Relaxed point defects in MoCaBa2O6 (Fm-3m)

Each is one defect in a periodic cell, named by the atoms that it adds and removes. Nearby atoms may have rearranged, and its site needn't be the most stable one. Unless it was free, the lattice is the bulk crystal's, which may come from another functional.

O in place of one Mo atom (Ba12Ca6Mo5O37, charge -1, atomic moments summing to 0.8 μB), loosely relaxed in r2SCAN:
60
Lattice="8.3909 4.1954 -4.1954 4.1954 -8.3909 -4.1954 -4.1954 -4.1954 -8.3909" pbc="T T T"
Ba 6.379 -6.29 -14.703
O 2.278 -8.395 -12.628
Mo 4.199 -8.413 -12.604
O 4.195 -6.485 -12.579
O 8.387 -6.108 -12.574
Ca 4.203 -4.245 -12.592
O 4.126 -2.05 -12.591
O 6.119 -8.397 -12.522
O 6.479 -4.198 -12.543
O 4.177 -8.385 -10.681
O 0.019 -4.197 -10.659
O 8.456 -4.2 -10.654
Ba 1.966 -10.579 -10.571
Ba 6.181 -1.997 -10.587
Ba 2.099 -6.322 -10.497
Ba 6.305 -6.288 -10.491
Ba 2.199 -2.064 -10.519
O 4.131 0.005 -10.535
O -0.023 -8.376 -10.302
O 4.194 -4.205 -10.304
Mo 0.011 -8.376 -8.38
O 1.916 -8.375 -8.444
Ca 4.181 -8.404 -8.447
O -0.004 -6.465 -8.38
O 8.482 -6.461 -8.397
O 4.194 -6.115 -8.398
O -2.13 -4.203 -8.387
Ca 0.08 -4.197 -8.386
O 2.294 -4.196 -8.376
Mo 4.222 -4.197 -8.387
O 6.125 -4.207 -8.387
Ca 8.345 -4.193 -8.392
O 10.661 -4.185 -8.392
O 12.025 -4.171 -8.409
O 4.203 -2.28 -8.379
O 0.01 -1.924 -8.392
O 8.445 -1.931 -8.391
O 6.479 -0.031 -8.378
Ca 4.204 0.008 -8.34
O 4.204 -4.187 -6.469
O 8.397 -0.017 -6.476
O 4.101 -8.379 -6.252
Ba 2.158 -6.313 -6.271
Ba 2.098 -2.088 -6.262
Ba 6.305 -2.094 -6.296
Ba 6.379 2.119 -6.293
Ba 6.148 -6.402 -6.182
O -0.014 -4.197 -6.119
O 8.474 -4.182 -6.124
O 4.187 0 -6.099
O 4.107 -6.332 -4.202
Mo 0.011 -4.205 -4.209
O 1.916 -4.152 -4.221
Ca 4.18 -4.137 -4.18
O -0.012 -2.282 -4.201
O 4.168 -1.903 -4.203
O 6.119 -0.07 -4.196
Mo 4.199 0.021 -4.171
O 2.279 0.053 -4.18
Ba 1.966 -2.014 -2.006

O in place of one Mo atom (Ba12Ca6Mo5O37, charge -3, atomic moments summing to 0.9 μB), loosely relaxed in r2SCAN:
60
Lattice="8.3909 4.1954 -4.1954 4.1954 -8.3909 -4.1954 -4.1954 -4.1954 -8.3909" pbc="T T T"
Ba 6.552 -6.386 -14.834
O 4.026 -2.221 -12.759
O 8.275 -6.085 -12.727
Mo 4.227 -8.417 -12.595
O 2.309 -8.225 -12.584
Ca 4.221 -4.333 -12.602
O 6.114 -8.524 -12.505
Mo 8.404 -4.178 -12.549
O 6.488 -4.08 -12.442
O 4.34 -6.527 -12.287
Ba 6.071 -1.818 -10.754
Ba 1.855 -10.705 -10.694
O 0.198 -4.457 -10.676
O 8.49 -4.416 -10.654
O 4.194 -8.632 -10.648
Ba 2.333 -1.963 -10.582
Ba 6.308 -6.258 -10.45
Ba 2.159 -6.357 -10.444
O 4.127 -0.086 -10.422
O -0.12 -8.133 -10.271
O 4.109 -4.131 -10.274
O 12.041 -4.21 -8.903
O -2.043 -4.278 -8.572
O 10.639 -4.13 -8.61
O -0.075 -1.891 -8.613
O 8.319 -1.917 -8.634
O 1.905 -8.516 -8.529
Ca 4.157 -8.442 -8.415
O 4.083 -6.139 -8.444
O 6.134 -4.34 -8.434
Ca 0.083 -4.176 -8.403
Mo 4.236 -4.178 -8.365
Ca 8.358 -4.185 -8.405
Mo 8.393 -0.011 -8.373
Ca 4.199 0.026 -8.29
O 0.18 -6.477 -8.154
O 2.331 -4.075 -8.234
O 4.345 -2.284 -8.247
O 6.486 0.068 -8.239
O 8.568 -6.47 -8.15
O 4.313 -4.258 -6.464
O 8.521 -0.322 -6.495
Ba 2.051 -2.086 -6.268
Ba 6.319 -2.129 -6.31
Ba 6.31 2.032 -6.253
Ba 2.124 -6.162 -6.233
O 3.809 -8.311 -6.142
O -0.089 -3.97 -6.093
O 8.483 -3.94 -6.11
Ba 6.083 -6.434 -6.041
O 4.064 0.287 -6.045
O 4.025 -1.844 -4.474
O 1.902 -4.199 -4.325
O 6.109 -0.205 -4.336
Ca 4.183 -4.042 -4.162
O 4.202 -6.161 -4.14
Mo 4.206 0.025 -4.128
O 2.264 0.126 -3.985
O 0.078 -2.296 -3.914
Ba 1.989 -2.018 -1.901

Ba in place of one O atom (Ba13Ca6Mo6O35, charge +2, atomic moments summing to 1.8 μB), loosely relaxed in r2SCAN:
60
Lattice="8.3909 4.1954 -4.1954 4.1954 -8.3909 -4.1954 -4.1954 -4.1954 -8.3909" pbc="T T T"
Ba 6.118 -6.144 -14.588
O 6.12 -8.553 -12.615
Mo 4.196 -8.358 -12.569
O 8.076 -6.029 -12.585
Ca 4.19 -4.095 -12.561
O 6.453 -3.681 -12.608
O 3.824 -1.822 -12.588
O 2.31 -8.203 -12.541
O 4.371 -6.422 -12.545
O 4.397 -0.088 -10.775
O 4.25 -8.368 -10.654
O 8.329 -4.156 -10.668
O -0.227 -4.335 -10.592
Ba 2.107 -6.343 -10.531
Ba 6.255 -6.343 -10.477
Ba 2.135 -10.431 -10.404
Ba 2.186 -2.113 -10.441
O -0.051 -8.414 -10.32
O 4.222 -4.144 -10.236
Ba 6.27 -2.337 -9.912
O 0.284 -6.402 -8.468
Ba -2.015 -5.306 -8.469
Mo 8.282 -0.067 -8.479
O 1.876 -8.544 -8.352
Mo -0.022 -8.346 -8.389
O 3.997 -6.146 -8.409
O 6.158 -4.429 -8.378
Mo 12.153 -4.05 -8.397
Ca 0.363 -4 -8.421
O 10.469 -3.601 -8.405
O -0.19 -1.902 -8.394
Ca 4.168 0.034 -8.439
Ca 4.189 -8.415 -8.331
Mo 4.244 -4.284 -8.308
Ca 8.366 -4.272 -8.344
O 2.384 -3.964 -8.264
O 8.241 -1.946 -8.295
O 6.37 0.128 -8.341
O 8.584 -6.509 -8.243
O 4.382 -2.303 -8.206
O 8.399 0.052 -6.486
Ba 6.373 -6.279 -6.356
Ba 1.952 -6.175 -6.409
O 4.333 -4.356 -6.445
Ba 6.284 1.987 -6.357
O -0.346 -4.389 -6.316
Ba 2.192 -1.98 -6.338
Ba 6.288 -2.057 -6.162
O 8.399 -4.141 -6.089
O 4.215 0.098 -6.079
O 4.453 -8.482 -6.008
O 1.947 -4.378 -4.428
O 0.068 -2.331 -4.419
O 4.171 -1.957 -4.317
O 4.767 -6.618 -4.194
Ca 4.268 -4.375 -4.226
Mo 4.205 -0.01 -4.174
O 2.282 0.059 -4.247
O 6.104 -0.141 -4.046
Ba 2.116 -2.446 -2.806

Ba in place of one O atom (Ba13Ca6Mo6O35, charge +4), loosely relaxed in r2SCAN:
60
Lattice="8.3909 4.1954 -4.1954 4.1954 -8.3909 -4.1954 -4.1954 -4.1954 -8.3909" pbc="T T T"
Ba 6.129 -6.144 -14.577
O 6.119 -8.522 -12.595
Mo 4.196 -8.348 -12.572
O 2.301 -8.236 -12.574
O 4.34 -6.42 -12.581
O 8.107 -6.046 -12.585
Ca 4.179 -4.107 -12.552
O 6.45 -3.705 -12.634
O 3.794 -1.782 -12.589
O 4.404 -0.088 -10.822
O 4.227 -8.346 -10.66
O 8.315 -4.163 -10.679
O -0.233 -4.326 -10.59
Ba 2.107 -6.329 -10.528
Ba 6.257 -6.325 -10.476
Ba 2.154 -10.385 -10.423
Ba 2.126 -2.123 -10.423
O -0.051 -8.416 -10.315
O 4.262 -4.157 -10.232
Ba 6.267 -2.376 -9.893
O 0.306 -6.421 -8.457
Ba -1.945 -5.382 -8.459
Mo 8.283 -0.061 -8.481
Mo -0.003 -8.373 -8.393
Ca 4.194 -8.409 -8.357
O 4.011 -6.15 -8.395
Mo 12.221 -4.059 -8.397
Ca 0.363 -3.982 -8.404
O 10.524 -3.642 -8.407
O -0.18 -1.896 -8.361
Ca 4.166 0.025 -8.433
O 6.416 0.136 -8.388
O 1.883 -8.568 -8.343
O 8.557 -6.503 -8.256
O 6.152 -4.41 -8.313
Mo 4.235 -4.294 -8.304
Ca 8.377 -4.261 -8.343
O 2.388 -3.968 -8.32
O 8.23 -1.936 -8.271
O 4.373 -2.301 -8.206
O 8.383 0.1 -6.558
Ba 1.969 -6.197 -6.419
O 4.258 -4.36 -6.437
Ba 2.214 -1.971 -6.368
Ba 6.223 2.004 -6.357
Ba 6.398 -6.261 -6.34
O -0.319 -4.424 -6.247
Ba 6.267 -2.091 -6.156
O 8.439 -4.178 -6.087
O 4.243 0.093 -6.081
O 4.446 -8.473 -5.962
O 1.852 -4.378 -4.41
O 0.08 -2.337 -4.435
O 4.179 -1.954 -4.311
O 2.289 0.045 -4.255
O 4.678 -6.619 -4.191
Ca 4.253 -4.328 -4.22
Mo 4.209 0.003 -4.173
O 6.097 -0.116 -4.026
Ba 2.123 -2.381 -2.825

Ba in place of one O atom (Ba13Ca6Mo6O35, charge +3, atomic moments summing to 0.9 μB), loosely relaxed in r2SCAN:
60
Lattice="8.3909 4.1954 -4.1954 4.1954 -8.3909 -4.1954 -4.1954 -4.1954 -8.3909" pbc="T T T"
Ba 6.121 -6.153 -14.556
O 6.127 -8.527 -12.594
Mo 4.199 -8.356 -12.568
O 2.308 -8.227 -12.566
O 4.348 -6.423 -12.566
O 8.097 -6.028 -12.589
Ca 4.188 -4.103 -12.563
O 6.446 -3.696 -12.626
O 3.814 -1.83 -12.595
O 4.411 -0.087 -10.772
O 4.23 -8.352 -10.657
O 8.311 -4.16 -10.669
O -0.23 -4.323 -10.599
Ba 6.258 -6.354 -10.48
Ba 2.103 -6.338 -10.531
Ba 2.141 -10.383 -10.406
Ba 2.183 -2.114 -10.432
O -0.049 -8.408 -10.316
O 4.26 -4.174 -10.238
Ba 6.26 -2.378 -9.92
O 0.268 -6.396 -8.453
Ba -2.045 -5.327 -8.457
Mo 8.289 -0.064 -8.482
Mo -0.026 -8.344 -8.387
O 4.015 -6.152 -8.4
Mo 12.151 -4.053 -8.395
Ca 0.366 -4.004 -8.418
O 10.462 -3.6 -8.415
O -0.175 -1.906 -8.365
Ca 4.176 0.031 -8.441
O 6.425 0.125 -8.369
O 1.872 -8.528 -8.334
Ca 4.197 -8.417 -8.34
O 8.576 -6.506 -8.266
O 6.149 -4.408 -8.326
Mo 4.237 -4.291 -8.309
Ca 8.356 -4.268 -8.336
O 2.386 -3.976 -8.322
O 8.215 -1.939 -8.292
O 4.378 -2.303 -8.211
O 8.402 0.078 -6.556
Ba 1.966 -6.188 -6.438
O 4.255 -4.349 -6.441
Ba 2.209 -1.97 -6.364
Ba 6.262 2.003 -6.356
Ba 6.367 -6.269 -6.347
O -0.311 -4.401 -6.247
Ba 6.271 -2.09 -6.15
O 8.437 -4.175 -6.083
O 4.257 0.088 -6.086
O 4.459 -8.476 -6.007
O 1.865 -4.38 -4.406
O 0.095 -2.339 -4.411
O 4.175 -1.961 -4.317
O 2.295 0.04 -4.267
O 4.744 -6.603 -4.181
Ca 4.264 -4.362 -4.221
Mo 4.217 -0.002 -4.183
O 6.105 -0.131 -4.034
Ba 2.151 -2.394 -2.793

Ca in place of one O atom (Ba12Ca7Mo6O35, charge +2, atomic moments summing to 1.8 μB), loosely relaxed in r2SCAN:
60
Lattice="8.3909 4.1954 -4.1954 4.1954 -8.3909 -4.1954 -4.1954 -4.1954 -8.3909" pbc="T T T"
Ba 6.151 -6.118 -14.668
O 6.118 -8.516 -12.681
O 8.241 -6.08 -12.711
Mo 4.191 -8.362 -12.588
O 4.301 -6.461 -12.626
Ca 4.101 -4.213 -12.56
Mo 8.353 -4.168 -12.573
O 6.355 -4 -12.571
O 2.286 -8.236 -12.549
O 3.802 -1.954 -12.493
O 5.032 -0.124 -10.955
O 4.249 -8.328 -10.656
O -0.09 -4.226 -10.703
O 8.342 -4.175 -10.657
Ba 2.048 -6.311 -10.456
Ba 6.281 -6.279 -10.546
Ba 2.044 -2.186 -10.487
Ba 2.147 -10.314 -10.4
O -0.017 -8.283 -10.31
O 4.176 -4.276 -10.247
Ba 6.403 -2.284 -9.873
Ca 4.191 0.029 -8.47
Ca 4.201 -8.361 -8.352
O 8.5 -6.465 -8.38
O -0.129 -6.337 -8.357
Ca -2.379 -6.006 -8.435
Ca 0.074 -4.111 -8.406
O 2.236 -4.126 -8.355
O 10.623 -3.977 -8.384
O 4.231 -2.285 -8.395
Mo 8.336 0.032 -8.402
O 1.903 -8.362 -8.302
O 6.099 -4.337 -8.337
Mo 4.157 -4.248 -8.345
Ca 8.413 -4.224 -8.346
Mo 12.464 -4.093 -8.325
O -0.192 -1.912 -8.332
O 8.336 -1.927 -8.268
O 6.429 0.054 -8.301
O 4.058 -6.131 -8.241
O 4.194 -4.15 -6.468
O 8.453 0.107 -6.489
Ba 2.121 -2.029 -6.41
Ba 1.935 -6.178 -6.317
Ba 6.326 -6.211 -6.342
Ba 6.266 2.04 -6.294
Ba 6.253 -2.09 -6.207
O 4.195 0.12 -6.18
O -0.151 -4.256 -6.12
O 8.356 -4.236 -6.095
O 4.145 -1.908 -4.386
O 1.913 -4.266 -4.329
O 0.013 -2.226 -4.26
Mo 4.19 0.046 -4.264
O 2.273 0.064 -4.281
O 4.391 -6.428 -4.191
Ca 4.232 -4.219 -4.229
O 6.071 -0.132 -4.196
Ba 2.241 -2.239 -2.771
O 0.777 -0.201 -1.574

Ca in place of one O atom (Ba12Ca7Mo6O35, charge +4), loosely relaxed in r2SCAN:
60
Lattice="8.3909 4.1954 -4.1954 4.1954 -8.3909 -4.1954 -4.1954 -4.1954 -8.3909" pbc="T T T"
Mo 8.323 -8.337 -16.658
Ba 6.11 -6.218 -14.659
O 6.431 -4.224 -12.989
O 2.269 -8.452 -12.768
O 4.219 -1.829 -12.75
Mo 4.185 -8.374 -12.651
O 4.095 -6.453 -12.715
Ca 4.142 -4.195 -12.603
O 6.064 -8.266 -12.498
O 8.323 -6.062 -12.29
Ca 6.463 -2.227 -12.235
O 7.949 -3.706 -10.882
O 4.026 -8.305 -10.715
O -0.044 -4.015 -10.733
O 4.07 0.183 -10.687
Ba 2.075 -6.256 -10.598
Ba 2.273 -10.489 -10.549
Ba 6.198 -6.198 -10.504
Ba 2.042 -2.177 -10.438
O 0.198 -8.705 -10.334
O 4.313 -4.112 -10.275
Ba 6.128 -2.03 -9.564
O 0.043 -6.475 -8.868
O 10.753 -4.225 -8.817
O -2.391 -4.228 -8.66
O 8.328 -6.431 -8.602
Mo 0.086 -8.477 -8.482
Ca 4.165 -8.349 -8.533
O 2.218 -4.274 -8.514
Ca -0.019 -4.153 -8.479
Ca 8.394 -4.177 -8.478
O 6.416 0.168 -8.363
O 4.172 -6.118 -8.316
Mo 4.09 -4.245 -8.335
O 3.978 -2.244 -8.341
O 0.048 -1.906 -8.34
O 8.352 -1.886 -8.258
Ca 4.087 0.079 -8.321
O 6.061 -4.153 -8.203
O 1.901 -8.406 -8.126
O 4.012 -4.125 -6.479
O 8.328 0.112 -6.517
Ba 1.9 -6.178 -6.362
Ba 6.394 -6.197 -6.383
Ba 2.107 -2.039 -6.357
Ba 6.256 1.943 -6.29
O 8.54 -4.283 -6.17
O -0.183 -4.34 -6.135
Ba 6.2 -2.114 -6.121
O 4.199 -0.092 -6.111
O 4.196 -6.601 -4.667
O 1.885 -4.208 -4.258
O 0.036 -2.229 -4.294
Ca 4.205 -4.286 -4.244
Mo -0.019 -4.145 -4.191
O 2.228 -0.003 -4.2
Mo 4.168 0.063 -4.232
O 6.085 0.071 -4.173
O 4.22 -1.922 -4.144
Ba 2.187 -2.142 -2.569

Ca in place of one O atom (Ba12Ca7Mo6O35, charge +3, atomic moments summing to 0.9 μB), loosely relaxed in r2SCAN:
60
Lattice="8.3909 4.1954 -4.1954 4.1954 -8.3909 -4.1954 -4.1954 -4.1954 -8.3909" pbc="T T T"
Mo 8.344 -8.352 -16.605
Ba 6.123 -6.23 -14.686
O 6.436 -4.231 -12.981
O 2.271 -8.44 -12.754
O 4.218 -1.883 -12.823
Mo 4.189 -8.373 -12.651
O 4.095 -6.449 -12.71
Ca 4.151 -4.189 -12.615
O 6.069 -8.249 -12.494
O 8.329 -6.056 -12.274
Ca 6.43 -2.194 -12.255
O 7.945 -3.702 -10.876
O 4.032 -8.296 -10.712
O -0.029 -4.016 -10.737
Ba 2.254 -10.499 -10.57
Ba 2.068 -6.261 -10.595
O 4.092 0.173 -10.626
Ba 6.194 -6.196 -10.502
Ba 2.056 -2.16 -10.478
O 0.186 -8.706 -10.335
O 4.312 -4.113 -10.283
Ba 6.132 -2.03 -9.569
O 0.036 -6.478 -8.867
O 10.696 -4.222 -8.79
O -2.327 -4.209 -8.684
O 8.319 -6.439 -8.605
Mo 0.072 -8.468 -8.478
Ca 4.155 -8.35 -8.535
O 2.225 -4.273 -8.515
Ca -0.011 -4.156 -8.481
Ca 8.404 -4.18 -8.484
O 6.412 0.163 -8.364
O 4.169 -6.12 -8.319
Mo 4.088 -4.242 -8.336
O 3.985 -2.234 -8.348
O 0.063 -1.899 -8.336
O 8.336 -1.886 -8.256
Ca 4.093 0.086 -8.304
O 6.059 -4.15 -8.21
O 1.899 -8.403 -8.137
O 4.021 -4.106 -6.485
O 8.331 0.098 -6.524
Ba 6.369 -6.222 -6.359
Ba 2.108 -2.034 -6.364
Ba 1.925 -6.21 -6.328
Ba 6.277 1.969 -6.269
O 8.533 -4.281 -6.166
O -0.176 -4.339 -6.137
Ba 6.203 -2.114 -6.118
O 4.191 -0.108 -6.105
O 4.178 -6.562 -4.683
O 1.878 -4.193 -4.264
O 0.033 -2.226 -4.296
Ca 4.199 -4.308 -4.248
Mo -0.026 -4.147 -4.194
O 2.218 -0.01 -4.195
Mo 4.168 0.06 -4.23
O 6.086 0.051 -4.176
O 4.211 -1.93 -4.14
Ba 2.177 -2.135 -2.57

Ca in place of one Mo atom (Ba12Ca7Mo5O36, charge -4), loosely relaxed in r2SCAN:
60
Lattice="8.3909 4.1954 -4.1954 4.1954 -8.3909 -4.1954 -4.1954 -4.1954 -8.3909" pbc="T T T"
Ba 6.421 -6.39 -14.8
Mo 4.196 -8.421 -12.618
O 6.116 -8.363 -12.563
O 4.205 -6.501 -12.563
Ca 4.214 -4.296 -12.607
O 6.483 -4.235 -12.567
O 4.212 -2.188 -12.592
O 2.277 -8.347 -12.539
O 8.41 -6.101 -12.543
O 4.209 -8.372 -10.695
O 0.076 -4.215 -10.672
O 8.379 -4.188 -10.668
Ba 1.97 -10.608 -10.58
Ba 2.258 -1.965 -10.614
Ba 6.212 -1.971 -10.612
Ba 2.109 -6.32 -10.485
Ba 6.284 -6.288 -10.518
O 4.235 -0.011 -10.397
O -0.039 -8.335 -10.297
O 4.189 -4.217 -10.312
O 1.91 -8.391 -8.457
Ca 4.18 -8.412 -8.488
Mo 0.002 -8.385 -8.386
O 0.037 -6.472 -8.375
O 8.337 -6.476 -8.415
O 4.192 -6.116 -8.423
Ca -4.195 -4.194 -8.39
O -2.001 -4.169 -8.44
Ca 0.108 -4.201 -8.383
O 2.314 -4.188 -8.384
Mo 4.196 -4.194 -8.39
O 6.079 -4.205 -8.393
Ca 8.284 -4.188 -8.398
O 4.203 -2.273 -8.358
O 0.058 -1.913 -8.368
O 8.35 -1.916 -8.407
O 10.393 -4.217 -8.333
Ca 4.214 0.024 -8.29
O 6.483 0.008 -8.327
O 4.203 -4.171 -6.468
O 8.428 -0.056 -6.483
O 4.153 -8.377 -6.382
Ba 2.109 -2.101 -6.262
Ba 6.282 -2.069 -6.295
Ba 2.181 -6.418 -6.169
Ba 6.134 -6.424 -6.165
Ba 6.422 2.222 -6.201
O 0.018 -4.197 -6.112
O 8.313 -4.175 -6.107
O 4.182 -0.02 -6.084
O 4.188 -6.2 -4.19
Mo 0 -4.199 -4.199
O 1.91 -4.16 -4.21
Ca 4.178 -4.093 -4.172
O -0.01 -2.287 -4.233
O 4.192 -1.888 -4.217
O 2.277 -0.026 -4.217
Mo 4.197 0.033 -4.162
O 6.116 -0.037 -4.24
Ba 1.97 -1.998 -1.979

Ca in place of one Mo atom (Ba12Ca7Mo5O36, charge -3, atomic moments summing to 0.9 μB), loosely relaxed in r2SCAN:
60
Lattice="8.3909 4.1954 -4.1954 4.1954 -8.3909 -4.1954 -4.1954 -4.1954 -8.3909" pbc="T T T"
Ba 6.376 -6.336 -14.768
O 6.086 -8.29 -12.857
Mo 4.183 -8.422 -12.612
O 8.446 -6.109 -12.619
Ca 4.2 -4.286 -12.596
O 4.299 -2.173 -12.642
O 4.092 -6.504 -12.524
O 2.292 -8.46 -12.26
O 6.5 -4.283 -12.329
O 4.505 -8.414 -10.698
O 0.367 -4.208 -10.699
O 8.654 -4.237 -10.685
Ba 6.261 -2.041 -10.588
Ba 2.006 -10.591 -10.538
Ba 2.116 -6.326 -10.48
Ba 6.292 -6.301 -10.506
Ba 2.208 -1.996 -10.545
O 4.54 -0.091 -10.411
O -0.277 -8.287 -10.29
O 3.894 -4.181 -10.292
O -2.008 -4.16 -8.767
O 1.905 -8.389 -8.72
O 6.071 -4.093 -8.707
Ca 4.199 -8.404 -8.473
O 4.298 -6.109 -8.468
O 8.381 -1.906 -8.455
Mo 0.013 -8.393 -8.396
O 8.265 -6.469 -8.376
Ca -4.194 -4.194 -8.39
Ca 0.092 -4.204 -8.383
Mo 4.197 -4.194 -8.39
Ca 8.302 -4.185 -8.396
O 0.127 -1.92 -8.404
Mo 8.38 0.005 -8.384
O 0.013 -6.483 -8.325
O 4.095 -2.28 -8.313
Ca 4.194 0.016 -8.306
O 2.323 -4.295 -8.072
O 6.488 -0.001 -8.059
O 10.401 -4.228 -8.014
O 4.5 -4.207 -6.488
O 8.67 -0.104 -6.49
O 3.855 -8.296 -6.368
Ba 2.102 -2.087 -6.274
Ba 6.275 -2.063 -6.299
Ba 6.185 -6.392 -6.236
Ba 2.133 -6.347 -6.192
Ba 6.387 2.202 -6.24
O -0.261 -4.151 -6.094
O 8.026 -4.179 -6.08
O 3.887 0.024 -6.081
O 1.892 -4.104 -4.451
O 6.1 0.07 -4.52
O 4.3 -1.885 -4.253
Ca 4.193 -4.102 -4.183
O -0.054 -2.279 -4.159
Mo 4.21 0.034 -4.167
O 4.09 -6.216 -4.139
O 2.307 -0.098 -3.922
Ba 2.017 -2.055 -2.011

Mo in place of one O atom (Ba12Ca6Mo7O35, charge +2), loosely relaxed in r2SCAN:
60
Lattice="8.3909 4.1954 -4.1954 4.1954 -8.3909 -4.1954 -4.1954 -4.1954 -8.3909" pbc="T T T"
Ba 6.21 -6.241 -14.715
O 6.145 -8.507 -12.747
O 8.274 -6.012 -12.743
O 6.355 -3.914 -12.655
Mo 4.222 -8.385 -12.613
Ca 4.16 -4.242 -12.567
Mo 8.263 -4.158 -12.601
O 2.301 -8.249 -12.523
O 4.341 -6.476 -12.496
Mo 5.824 -1.64 -12.233
O 4.895 -0.501 -10.826
O 4.285 -8.5 -10.698
O 0.031 -4.272 -10.737
O 8.333 -4.227 -10.688
Ba 2.186 -10.482 -10.506
Ba 2.085 -6.27 -10.549
Ba 6.261 -6.32 -10.457
Ba 2.173 -2.153 -10.523
O -0.061 -8.105 -10.284
O 4.189 -4.06 -10.252
Ba 6.458 -2.333 -9.674
O 4.097 -6.135 -8.586
Ca 4.124 -8.351 -8.45
O -0.138 -1.91 -8.487
Ca 4.225 -0.034 -8.482
O 1.747 -8.059 -8.398
O 8.517 -6.467 -8.357
Ca 0.017 -4.116 -8.443
O 8.576 -1.912 -8.37
O 6.116 -4.404 -8.283
Mo 4.148 -4.279 -8.342
O 2.235 -4.212 -8.331
Ca 8.547 -4.25 -8.339
O -0.56 -6.215 -8.177
O 4.244 -2.336 -8.17
O 6.49 -0.039 -8.249
O 10.787 -4.199 -8.042
O 8.474 -0.047 -6.48
Ba 6.37 -6.225 -6.373
O 4.167 -4.433 -6.447
Ba 2.131 -2.07 -6.366
Ba 2.008 -6.2 -6.319
Ba 6.258 2.01 -6.332
O 4.183 -8.113 -6.206
Ba 6.284 -2.108 -6.163
O 4.145 0.154 -6.188
O -0.087 -4.112 -6.087
O 8.306 -4.095 -6.115
O 8.212 2.181 -4.518
Mo 4.248 -8.333 -4.391
O 4.145 -1.901 -4.392
O 1.942 -4.106 -4.274
O 6.112 -0.084 -4.298
Mo 4.197 0.026 -4.268
Ca 4.236 -4.224 -4.192
Mo 0.028 -4.149 -4.175
O 2.267 0.092 -4.235
O -0.064 -2.23 -4.124
O 4.434 -6.487 -3.98
Ba 2.146 -2.059 -2.537

Mo in place of one O atom (Ba12Ca6Mo7O35, charge +4, atomic moments summing to 1.8 μB), loosely relaxed in r2SCAN:
60
Lattice="8.3909 4.1954 -4.1954 4.1954 -8.3909 -4.1954 -4.1954 -4.1954 -8.3909" pbc="T T T"
Ba 6.127 -6.208 -14.682
O 4.145 -1.997 -12.922
O 8.254 -6.052 -12.753
O 6.128 -8.506 -12.733
O 6.354 -3.889 -12.666
Mo 4.211 -8.377 -12.603
Ca 4.132 -4.251 -12.552
Mo 8.319 -4.238 -12.605
O 2.288 -8.281 -12.54
O 4.307 -6.477 -12.495
O 0.148 -10.71 -12.289
Mo 6 -1.791 -12.306
O 5.256 -0.354 -11.142
O 4.267 -8.487 -10.69
O -0.022 -4.259 -10.715
O 8.295 -4.213 -10.713
Ba 2.072 -6.27 -10.549
Ba 2.054 -2.221 -10.454
Ba 2.238 -10.41 -10.449
Ba 6.237 -6.318 -10.435
O -0.057 -8.12 -10.263
O 4.2 -4.044 -10.247
Ba 6.441 -2.323 -9.651
O 4.076 -6.125 -8.565
O -0.16 -1.908 -8.481
Ca 4.144 -8.344 -8.429
O 1.764 -8.146 -8.374
Ca 8.504 -4.251 -8.353
O 2.226 -4.193 -8.352
Ca 0.033 -4.084 -8.422
O 8.569 -1.919 -8.385
Ca 4.191 -0.027 -8.406
O 8.477 -6.464 -8.342
O 6.105 -4.382 -8.276
Mo 4.143 -4.272 -8.342
O 6.471 -0.016 -8.323
O -0.477 -6.237 -8.217
O 4.227 -2.316 -8.206
O 10.8 -4.324 -8.104
O 4.141 -4.409 -6.45
O 8.398 -0.059 -6.482
Ba 6.384 -6.184 -6.387
Ba 1.963 -6.141 -6.354
Ba 2.128 -2.063 -6.364
Ba 6.274 1.955 -6.299
Ba 6.267 -2.111 -6.153
O 4.157 0.16 -6.172
O 4.272 -8.078 -6.129
O -0.058 -4.114 -6.089
O 8.337 -4.094 -6.117
Mo 4.173 -8.287 -4.35
O 4.152 -1.895 -4.375
Mo 4.182 0.035 -4.252
O 6.092 -0.047 -4.25
Ca 4.226 -4.214 -4.192
Mo 0.013 -4.149 -4.178
O 1.925 -4.129 -4.245
O 2.259 0.082 -4.238
O -0.071 -2.234 -4.112
Ba 2.156 -2.087 -2.616

Mo in place of one O atom (Ba12Ca6Mo7O35, charge +6), loosely relaxed in r2SCAN:
60
Lattice="8.3909 4.1954 -4.1954 4.1954 -8.3909 -4.1954 -4.1954 -4.1954 -8.3909" pbc="T T T"
Ba 6.396 -6.196 -14.647
O 5.995 -8.721 -12.7
O 4.41 -6.389 -12.678
Mo 4.185 -8.16 -12.613
O 8.334 -6.099 -12.615
Ca 4.173 -4.132 -12.551
O 6.425 -4.117 -12.513
Mo 8.281 -4.144 -12.506
O 2.336 -8.223 -12.424
O 4.548 -0.127 -10.777
O 4.313 -8.479 -10.746
O 0.14 -4.23 -10.747
O 8.369 -4.229 -10.625
Ba 2.101 -6.227 -10.507
Ba 6.308 -6.313 -10.435
Ba 2.011 -2.19 -10.43
O -0.065 -8.399 -10.288
O 4.048 -4.155 -10.306
Ba 6.277 -2.417 -10.283
Ba 2.13 -9.855 -10.044
O -2.505 -5.103 -8.591
Ca 0.206 -4.352 -8.593
Mo 12.313 -4.236 -8.608
O 4.102 -6.132 -8.458
O 8.363 -1.873 -8.491
Ca 4.156 -0.039 -8.465
Ca 4.26 -8.387 -8.405
O 0.039 -6.49 -8.388
O 8.406 -6.481 -8.442
O 6.097 -4.301 -8.443
Mo 4.177 -4.218 -8.358
O -1.148 -2.484 -8.396
O 4.269 -2.32 -8.358
O 1.904 -8.306 -8.254
Ca 8.35 -4.187 -8.321
O 2.267 -4.099 -8.202
O 6.49 0.011 -8.167
Mo 8.348 -0.006 -8.197
O 10.621 -4.316 -8.086
Mo -2.208 -3.651 -7.515
Ba 6.287 -6.265 -6.596
O 4.289 -4.312 -6.473
Ba 2.005 -6.24 -6.404
O -0.902 -4.244 -6.421
O 8.609 0.057 -6.427
Ba 6.008 2.039 -6.389
Ba 2.174 -2.07 -6.264
Ba 6.153 -2.113 -6.302
O 4.088 -0.002 -6.178
O 4.009 -8.767 -6.146
O 8.236 -4.417 -6.018
O 1.845 -4.278 -4.46
O 0.04 -2.371 -4.392
O 6.147 0.05 -4.378
O 4.246 -1.935 -4.283
Mo 4.226 -0.001 -4.283
Ca 4.232 -4.251 -4.23
O 4.566 -6.667 -4.115
O 2.306 -0.015 -4.133
Ba 2.294 -2.201 -2.372
